Relaxed structures: Pm-3m ZrIr3(110) on Pnma Sr3GeO(100)

3 cells of ZrIr3(110) on 1 of Sr3GeO(100), with [1-11] along [001]; the film is strained by +4.4% and +4.2% in the plane and −1.8% along its normal. The learned potential PET-MAD placed the film on the substrate, for up to three pairs of terminations. DFT then relaxed up to 6 Å on each side of the interface, with the rest of the substrate held and the rest of the film rigid, and the same atoms of each slab alone.

The interface (14 Ge, 45 Ir, 14 O, 42 Sr and 15 Zr atoms), relaxed in r2SCAN+rVV10:
130
Lattice="7.1282 0 0 0 10.0686 0 0 0 50.4" pbc="T T F"
Sr 1.279 0.061 6.547
Sr 1.278 4.978 6.545
Sr 3.939 2.519 7.622
O 3.374 0.057 7.842
O 3.373 4.974 7.839
Sr 3.493 7.553 7.875
Ge 0.22 7.553 7.965
Ge 0.11 2.516 8.072
Sr 5.58 5.208 9.295
Sr 5.577 9.895 9.296
Sr 2.047 0.258 9.909
Sr 2.046 4.777 9.907
Ge 3.642 7.553 11.259
O 7.118 0.014 11.397
Sr 6.74 2.518 11.388
O 7.119 5.019 11.396
Sr 0.336 7.552 11.37
Ge 3.582 2.519 11.571
Sr 5.174 5.329 12.993
Sr 5.174 9.774 12.993
Sr 1.61 0.295 13.335
Sr 1.61 4.74 13.335
Ge 7.101 7.551 14.826
O 3.564 0 14.943
Sr 3.969 2.517 14.898
O 3.564 5.034 14.943
Sr 3.159 7.551 14.988
Ge 0.027 2.517 15.06
Sr 5.518 5.329 16.551
Sr 5.518 9.774 16.551
Sr 1.954 0.295 16.893
Sr 1.954 4.74 16.893
Ge 3.591 7.551 18.384
O 0 0 18.501
Sr 6.723 2.517 18.456
O 0 5.034 18.501
Sr 0.405 7.551 18.546
Ge 3.537 2.517 18.618
Sr 5.174 5.329 20.11
Sr 5.174 9.774 20.11
Sr 1.61 0.295 20.451
Sr 1.61 4.74 20.451
Ge 7.101 7.551 21.942
Sr 3.969 2.517 22.015
O 3.564 0 22.06
O 3.564 5.034 22.06
Sr 3.159 7.551 22.105
Ge 0.027 2.517 22.177
Sr 5.518 5.329 23.668
Sr 5.518 9.774 23.668
Sr 1.954 0.295 24.01
Sr 1.954 4.74 24.01
Ge 3.54 7.537 25.395
Sr 6.854 2.528 25.535
O 7.121 0.016 25.685
Ge 3.578 2.503 25.661
O 7.117 5.027 25.668
Sr 0.378 7.551 25.783
Sr 4.91 9.854 26.927
Sr 4.918 5.209 26.974
Sr 1.594 0.271 27.858
Sr 1.555 4.91 27.929
O 3.692 0.018 28.925
O 3.68 5.05 28.953
Ge 0.153 7.598 29.327
Sr 3.34 7.596 29.553
Sr 3.484 2.525 29.752
Ge 0.348 2.706 30.029
Sr 5.845 0.096 30.05
Sr 5.745 5.241 30.228
Ir 1.079 6.549 31.635
Ir 1.163 1.269 31.801
Ir 5.723 2.853 31.781
Ir 3.224 4.848 31.791
Ir 5.911 7.908 31.776
Ir 3.278 9.854 31.811
Zr 0.939 3.931 32.994
Ir 0.949 8.926 32.995
Ir 3.349 2.235 33.054
Ir 5.676 5.524 33.135
Zr 3.366 7.267 33.074
Zr 5.686 0.487 33.192
Ir 0.884 1.422 34.432
Ir 3.303 4.721 34.404
Ir 0.967 6.368 34.396
Ir 5.704 8.06 34.424
Ir 3.335 9.737 34.424
Ir 5.709 3.05 34.451
Ir 5.7 0.514 35.811
Zr 3.312 2.212 35.796
Ir 0.954 3.896 35.759
Zr 5.711 5.559 35.815
Ir 3.327 7.247 35.779
Zr 0.951 8.911 35.772
Ir 0.95 1.362 37.147
Ir 5.702 3.038 37.149
Ir 3.326 4.718 37.147
Ir 0.95 6.394 37.149
Ir 5.702 8.075 37.147
Ir 3.326 9.751 37.149
Zr 5.702 0.522 38.516
Ir 3.326 2.201 38.517
Zr 0.95 3.878 38.516
Ir 5.702 5.557 38.517
Zr 3.326 7.234 38.516
Ir 0.95 8.913 38.517
Ir 0.944 1.365 39.906
Ir 5.708 3.034 39.908
Ir 3.32 4.721 39.906
Ir 0.956 6.39 39.908
Ir 5.696 8.077 39.906
Ir 3.332 9.746 39.908
Zr 3.322 2.203 41.218
Zr 5.698 5.559 41.218
Zr 0.946 8.915 41.218
Ir 5.703 0.521 41.268
Ir 0.951 3.877 41.268
Ir 3.327 7.234 41.268
Ir 0.942 1.365 42.696
Ir 5.708 3.033 42.699
Ir 3.319 4.722 42.696
Ir 0.956 6.389 42.699
Ir 5.694 8.078 42.696
Ir 3.332 9.745 42.699
Ir 3.327 2.199 43.804
Ir 5.703 5.555 43.804
Ir 0.951 8.911 43.804
Zr 5.701 0.523 43.861
Zr 0.949 3.88 43.861
Zr 3.325 7.236 43.861

The strained slab of Pm-3m ZrIr3(110) alone (45 Ir and 15 Zr atoms), relaxed in r2SCAN+rVV10:
60
Lattice="7.1282 0 0 0 10.0686 0 0 0 25.6" pbc="T T F"
Ir 1.016 1.335 6.821
Ir 5.672 3.072 6.82
Ir 3.392 4.691 6.821
Ir 0.919 6.428 6.82
Ir 5.768 8.047 6.821
Ir 3.295 9.784 6.82
Ir 3.342 2.205 7.931
Ir 5.718 5.561 7.931
Ir 0.966 8.917 7.931
Zr 5.717 0.526 7.976
Zr 0.965 3.882 7.976
Zr 3.341 7.238 7.976
Ir 0.928 1.38 9.381
Ir 5.756 3.026 9.381
Ir 3.304 4.736 9.381
Ir 1.004 6.382 9.381
Ir 5.68 8.093 9.381
Ir 3.38 9.738 9.381
Ir 5.719 0.524 10.724
Zr 3.343 2.203 10.74
Ir 0.967 3.881 10.724
Zr 5.719 5.559 10.74
Ir 3.343 7.237 10.724
Zr 0.967 8.915 10.74
Ir 0.966 1.365 12.093
Ir 5.719 3.041 12.094
Ir 3.342 4.721 12.093
Ir 0.967 6.397 12.094
Ir 5.718 8.077 12.093
Ir 3.343 9.754 12.094
Zr 5.719 0.525 13.462
Ir 3.342 2.204 13.462
Zr 0.966 3.881 13.462
Ir 5.718 5.56 13.462
Zr 3.342 7.237 13.462
Ir 0.966 8.916 13.462
Ir 0.961 1.367 14.852
Ir 5.725 3.037 14.854
Ir 3.337 4.724 14.852
Ir 0.973 6.393 14.854
Ir 5.713 8.08 14.852
Ir 3.349 9.749 14.854
Ir 5.719 0.524 16.213
Zr 3.339 2.206 16.164
Ir 0.967 3.88 16.213
Zr 5.715 5.562 16.164
Ir 3.343 7.236 16.213
Zr 0.963 8.918 16.164
Ir 0.959 1.368 17.641
Ir 5.724 3.036 17.645
Ir 3.335 4.724 17.641
Ir 0.972 6.392 17.645
Ir 5.711 8.081 17.641
Ir 3.348 9.748 17.645
Ir 3.344 2.201 18.75
Ir 5.72 5.558 18.75
Ir 0.968 8.914 18.75
Zr 5.717 0.526 18.806
Zr 0.965 3.883 18.806
Zr 3.341 7.239 18.806

The interface (14 Ge, 45 Ir, 14 O, 42 Sr and 15 Zr atoms), relaxed in r2SCAN+rVV10:
130
Lattice="7.1282 0 0 0 10.0686 0 0 0 50.4" pbc="T T F"
Sr 6.179 5.039 6.603
Sr 1.11 0.029 6.66
Sr 3.781 2.507 7.82
O 4.014 5.009 7.836
Sr 3.358 7.479 7.798
O 3.233 10.053 7.909
Ge 0.103 7.492 8.124
Ge 0.01 2.479 8.152
Sr 5.468 9.826 9.419
Sr 1.79 4.812 9.666
Sr 5.325 5.294 9.833
Sr 1.973 0.207 9.996
Ge 3.589 7.576 11.404
Sr 6.764 2.494 11.469
O 0.009 5.019 11.533
Sr 0.384 7.553 11.535
O 7.096 10.065 11.525
Ge 3.527 2.583 11.591
Sr 5.174 5.329 13.113
Sr 5.174 9.774 13.113
Sr 1.61 0.295 13.454
Sr 1.61 4.74 13.454
Ge 7.101 7.551 14.945
Sr 3.969 2.517 15.018
O 3.564 0 15.063
O 3.564 5.034 15.063
Sr 3.159 7.551 15.108
Ge 0.027 2.517 15.18
Sr 5.518 5.329 16.671
Sr 5.518 9.774 16.671
Sr 1.954 0.295 17.013
Sr 1.954 4.74 17.013
Ge 3.591 7.551 18.504
O 0 0 18.621
Sr 6.723 2.517 18.576
O 0 5.034 18.621
Ge 3.537 2.517 18.738
Sr 0.405 7.551 18.666
Sr 5.174 5.329 20.229
Sr 5.174 9.774 20.229
Sr 1.61 0.295 20.571
Sr 1.61 4.74 20.571
Sr 3.969 2.517 22.134
Ge 7.101 7.551 22.062
O 3.564 0 22.179
O 3.564 5.034 22.179
Sr 3.159 7.551 22.224
Ge 0.027 2.517 22.296
Sr 5.518 5.329 23.787
Sr 5.518 9.774 23.787
Sr 1.954 0.295 24.129
Sr 1.954 4.74 24.129
O 0.076 5.088 25.741
Ge 3.611 7.486 25.679
O 0.009 10.047 25.741
Ge 3.589 2.498 25.786
Sr 6.838 2.537 25.77
Sr 0.318 7.583 25.802
Sr 5.039 9.924 27.168
Sr 2.094 4.953 27.273
Sr 5.486 5.194 27.798
Sr 1.656 0.177 27.964
Ge 7.064 2.601 29
O 3.753 0.03 29.222
O 3.452 5.054 29.244
Sr 3.699 2.564 29.44
Ge 0.042 7.583 29.479
Sr 3.546 7.588 29.691
Sr 6.029 0.274 30.259
Sr 1.162 4.794 30.285
Ir 3.467 0.081 31.632
Ir 1.2 1.828 31.593
Ir 6.011 3.245 31.599
Ir 3.727 5.03 31.631
Ir 1.258 7.102 31.712
Ir 5.904 8.043 31.7
Ir 3.589 7.583 32.919
Zr 3.594 2.554 32.96
Zr 5.956 5.76 33.001
Zr 1.234 9.399 32.996
Ir 5.937 0.881 33.054
Ir 1.257 4.219 33.064
Ir 3.584 0.039 34.3
Ir 1.236 1.736 34.333
Ir 5.962 3.358 34.337
Ir 3.609 5.059 34.305
Ir 6.016 8.434 34.347
Ir 1.179 6.731 34.355
Zr 5.972 0.856 35.724
Ir 3.597 2.548 35.695
Zr 1.223 4.237 35.728
Ir 5.969 5.888 35.702
Zr 3.598 7.583 35.683
Ir 1.224 9.274 35.7
Ir 3.596 0.032 37.061
Ir 1.221 1.708 37.063
Ir 5.972 3.388 37.061
Ir 3.597 5.064 37.063
Ir 1.22 6.744 37.061
Ir 5.973 8.42 37.063
Ir 5.972 0.87 38.431
Zr 3.597 2.548 38.43
Ir 1.22 4.227 38.431
Zr 5.973 5.904 38.43
Ir 3.596 7.583 38.431
Zr 1.221 9.26 38.43
Ir 3.591 0.034 39.82
Ir 1.227 1.704 39.822
Ir 5.967 3.39 39.82
Ir 3.603 5.06 39.822
Ir 1.215 6.747 39.82
Ir 5.979 8.416 39.822
Zr 5.969 0.872 41.132
Zr 1.217 4.229 41.132
Zr 3.593 7.585 41.132
Ir 3.598 2.547 41.182
Ir 5.974 5.903 41.182
Ir 1.222 9.259 41.182
Ir 3.589 0.035 42.61
Ir 1.226 1.703 42.613
Ir 5.965 3.391 42.61
Ir 3.603 5.059 42.613
Ir 1.213 6.747 42.61
Ir 5.979 8.415 42.613
Ir 5.974 0.868 43.718
Ir 1.222 4.224 43.718
Ir 3.598 7.581 43.718
Zr 3.595 2.55 43.775
Zr 5.972 5.906 43.775
Zr 1.22 9.262 43.775

The interface (14 Ge, 45 Ir, 14 O, 42 Sr and 15 Zr atoms), relaxed in r2SCAN+rVV10:
130
Lattice="7.1282 0 0 0 10.0686 0 0 0 51.2" pbc="T T F"
Sr 1.279 0.061 6.883
Sr 1.278 4.978 6.881
Sr 3.939 2.519 7.958
O 3.374 0.057 8.179
O 3.373 4.974 8.175
Sr 3.493 7.553 8.211
Ge 0.22 7.553 8.301
Ge 0.11 2.516 8.408
Sr 5.58 5.208 9.632
Sr 5.577 9.895 9.633
Sr 2.047 0.258 10.245
Sr 2.046 4.777 10.243
Ge 3.642 7.553 11.595
O 7.118 0.014 11.733
Sr 6.74 2.518 11.724
O 7.119 5.019 11.732
Sr 0.336 7.552 11.706
Ge 3.582 2.519 11.907
Sr 5.174 5.329 13.329
Sr 5.174 9.774 13.329
Sr 1.61 0.295 13.671
Sr 1.61 4.74 13.671
Sr 3.969 2.517 15.234
Ge 7.101 7.551 15.162
O 3.564 0 15.279
O 3.564 5.034 15.279
Sr 3.159 7.551 15.324
Ge 0.027 2.517 15.396
Sr 5.518 5.329 16.887
Sr 5.518 9.774 16.887
Sr 1.954 0.295 17.229
Sr 1.954 4.74 17.229
Ge 3.591 7.551 18.72
O 0 0 18.838
Sr 6.723 2.517 18.793
O 0 5.034 18.838
Sr 0.405 7.551 18.883
Ge 3.537 2.517 18.955
Sr 5.174 5.329 20.446
Sr 5.174 9.774 20.446
Sr 1.61 0.295 20.788
Sr 1.61 4.74 20.788
Ge 7.101 7.551 22.279
O 3.564 0 22.396
Sr 3.969 2.517 22.351
O 3.564 5.034 22.396
Sr 3.159 7.551 22.441
Ge 0.027 2.517 22.513
Sr 5.518 5.329 24.004
Sr 5.518 9.774 24.004
Sr 1.954 0.295 24.346
Sr 1.954 4.74 24.346
Ge 3.535 7.445 25.705
Sr 0.405 7.529 25.942
O 0.005 10.06 25.897
O 7.118 5.037 26.04
Sr 6.78 2.531 26.053
Ge 3.532 2.565 26.124
Sr 4.999 9.643 27.287
Sr 5.101 5.404 27.553
Sr 1.603 0.133 27.947
Sr 1.727 4.934 28.068
Ge 6.969 7.619 29.155
O 3.664 10.031 29.163
Ge 0.339 2.426 29.715
Sr 3.681 2.399 29.659
O 3.763 4.933 29.998
Sr 2.961 7.799 30.216
Sr 5.742 0.067 30.389
Sr 6.364 5.036 30.591
Zr 3.44 4.728 32.154
Zr 1.248 1.334 32.325
Ir 5.88 2.743 32.276
Zr 6.051 7.865 32.449
Ir 1.221 6.303 32.46
Ir 3.613 9.693 32.504
Ir 3.61 2.163 33.498
Ir 1.175 3.828 33.525
Ir 3.606 7.121 33.504
Ir 1.252 8.858 33.524
Ir 6.024 0.364 33.577
Ir 5.885 5.385 33.554
Ir 1.203 1.285 34.95
Ir 3.571 4.601 34.929
Zr 5.982 2.936 34.995
Zr 1.194 6.302 35.04
Ir 5.943 7.962 35
Zr 3.59 9.657 35.05
Ir 5.96 0.423 36.319
Ir 3.589 2.116 36.282
Ir 1.205 3.775 36.296
Ir 5.951 5.426 36.32
Ir 3.573 7.121 36.305
Ir 1.221 8.813 36.306
Zr 1.208 1.253 37.687
Ir 5.96 2.932 37.687
Zr 3.584 4.609 37.687
Ir 1.208 6.288 37.687
Zr 5.96 7.966 37.687
Ir 3.584 9.645 37.687
Ir 5.96 0.415 39.055
Ir 3.584 2.091 39.057
Ir 1.208 3.772 39.055
Ir 5.96 5.448 39.057
Ir 3.584 7.128 39.055
Ir 1.208 8.804 39.057
Ir 1.209 1.254 40.43
Zr 5.957 2.934 40.437
Ir 3.586 4.61 40.43
Zr 1.204 6.29 40.437
Ir 5.962 7.966 40.43
Zr 3.581 9.646 40.437
Ir 6 0.385 41.784
Ir 3.542 2.123 41.785
Ir 1.248 3.742 41.784
Ir 5.918 5.479 41.785
Ir 3.624 7.098 41.784
Ir 1.166 8.836 41.785
Zr 1.205 1.26 43.227
Ir 5.961 2.937 43.204
Zr 3.581 4.616 43.227
Ir 1.209 6.293 43.204
Zr 5.957 7.972 43.227
Ir 3.585 9.649 43.204
Ir 5.899 0.46 44.358
Ir 3.651 2.048 44.355
Ir 1.146 3.816 44.358
Ir 6.027 5.404 44.355
Ir 3.522 7.172 44.358
Ir 1.275 8.76 44.355

The strained slab of Pm-3m ZrIr3(110) alone (45 Ir and 15 Zr atoms), relaxed in r2SCAN+rVV10:
60
Lattice="7.1282 0 0 0 10.0686 0 0 0 25.6" pbc="T T F"
Zr 1.199 1.246 6.822
Zr 3.575 4.602 6.822
Zr 5.951 7.958 6.822
Ir 5.951 2.924 6.877
Ir 1.198 6.28 6.877
Ir 3.575 9.636 6.877
Ir 5.94 0.424 7.98
Ir 3.585 2.068 7.981
Ir 1.188 3.78 7.98
Ir 5.961 5.424 7.981
Ir 3.564 7.136 7.98
Ir 1.209 8.78 7.981
Ir 1.199 1.246 9.383
Ir 3.575 4.602 9.383
Ir 5.951 7.958 9.383
Zr 5.951 2.924 9.46
Zr 1.199 6.28 9.46
Zr 3.575 9.636 9.46
Ir 5.952 0.406 10.755
Ir 3.573 2.086 10.755
Ir 1.2 3.762 10.755
Ir 5.95 5.442 10.755
Ir 3.576 7.118 10.755
Ir 1.197 8.798 10.755
Zr 1.199 1.245 12.137
Ir 5.95 2.924 12.137
Zr 3.575 4.602 12.137
Ir 1.198 6.281 12.137
Zr 5.951 7.958 12.137
Ir 3.575 9.637 12.137
Ir 5.951 0.408 13.505
Ir 3.575 2.084 13.507
Ir 1.199 3.764 13.505
Ir 5.951 5.44 13.507
Ir 3.575 7.12 13.505
Ir 1.199 8.796 13.507
Ir 1.2 1.246 14.88
Zr 5.947 2.926 14.887
Ir 3.576 4.602 14.88
Zr 1.195 6.282 14.887
Ir 5.952 7.958 14.88
Zr 3.571 9.639 14.887
Ir 5.991 0.378 16.234
Ir 3.533 2.115 16.235
Ir 1.239 3.734 16.234
Ir 5.909 5.472 16.235
Ir 3.615 7.09 16.234
Ir 1.157 8.828 16.235
Zr 1.196 1.252 17.677
Ir 5.952 2.929 17.654
Zr 3.572 4.608 17.677
Ir 1.2 6.285 17.654
Zr 5.948 7.964 17.677
Ir 3.576 9.642 17.654
Ir 5.889 0.452 18.808
Ir 3.642 2.04 18.805
Ir 1.137 3.808 18.808
Ir 6.018 5.396 18.805
Ir 3.513 7.164 18.808
Ir 1.266 8.752 18.805
